Relaxed crystal structures

SnGe4Si (P42/n), relaxed in r2SCAN+rVV10:
{"group": "P4_2/n", "origin": 1, "cell": {"a": 5.504, "c": 9.703}, "sites": [["Sn", "2a", 0, 0, 0], ["Si", "2b", 0, 0, 0.5], ["Ge", "8g", 0.173, 0.6473, 0.1459]]}

Ge (P42/ncm), relaxed in r2SCAN+rVV10:
{"group": "P4_2/ncm", "origin": 2, "cell": {"a": 5.387, "c": 9.61}, "sites": [["Ge", "4b", 0.75, 0.25, 0.75], ["Ge", "8i", 0.0866, 0.0866, 0.1074]]}

Hf2Pt2SnGe (P-4m2), relaxed in r2SCAN+rVV10:
{"group": "P-4m2", "cell": {"a": 4.399, "c": 6.229}, "sites": [["Ge", "1a", 0, 0, 0], ["Hf", "1b", 0.5, 0.5, 0], ["Sn", "1c", 0.5, 0.5, 0.5], ["Hf", "1d", 0, 0, 0.5], ["Pt", "2g", 0, 0.5, 0.2423]]}

RbKSn2 (I41/acd), relaxed in r2SCAN+rVV10:
{"group": "I4_1/acd", "origin": 2, "cell": {"a": 11.586, "c": 18.724}, "sites": [["Rb", "16e", 0.3603, 0, 0.25], ["K", "16f", 0.3759, 0.6259, 0.125], ["Sn", "32g", 0.0646, 0.1397, 0.9307]]}

Hf2Pt2SnGe (R3m), relaxed in r2SCAN+rVV10:
{"group": "R3m", "cell": {"a": 4.399, "c": 21.588}, "sites": [["Hf", "3a", 0, 0, 0.001], ["Hf", "3a", 0, 0, 0.4969], ["Pt", "3a", 0, 0, 0.1226], ["Pt", "3a", 0, 0, 0.6262], ["Sn", "3a", 0, 0, 0.2491], ["Ge", "3a", 0, 0, 0.7486]]}

Hf2Pt2SnGe (I-42d), relaxed in r2SCAN+rVV10:
{"group": "I-42d", "cell": {"a": 6.226, "c": 12.441}, "sites": [["Sn", "4a", 0, 0, 0], ["Ge", "4b", 0, 0, 0.5], ["Hf", "8c", 0, 0, 0.2509], ["Pt", "8d", 0.2588, 0.25, 0.125]]}

Hf2Pt2SnGe (Pmn21), relaxed in r2SCAN+rVV10:
{"group": "Pmn2_1", "cell": {"a": 4.061, "b": 6.833, "c": 7.766}, "sites": [["Hf", "2a", 0, 0.7924, 0.685], ["Hf", "2a", 0, 0.2633, 0.8043], ["Pt", "2a", 0, 0.9043, 0.0604], ["Pt", "2a", 0, 0.3651, 0.4276], ["Sn", "2a", 0, 0.4989, 0.1104], ["Ge", "2a", 0, -0.0057, 0.3762]]}
